Relaxed crystal structures

Y3BO3N2 (Pmmm), relaxed in r2SCAN:
{"group": "Pmmm", "cell": {"a": 3.632, "b": 4.38, "c": 9.36}, "sites": [["Y", "1a", 0, 0, 0], ["Y", "2t", 0.5, 0.5, 0.2235], ["O", "1e", 0, 0.5, 0], ["O", "2s", 0.5, 0, 0.151], ["N", "2r", 0, 0.5, 0.3578], ["B", "1g", 0, 0.5, 0.5]]}
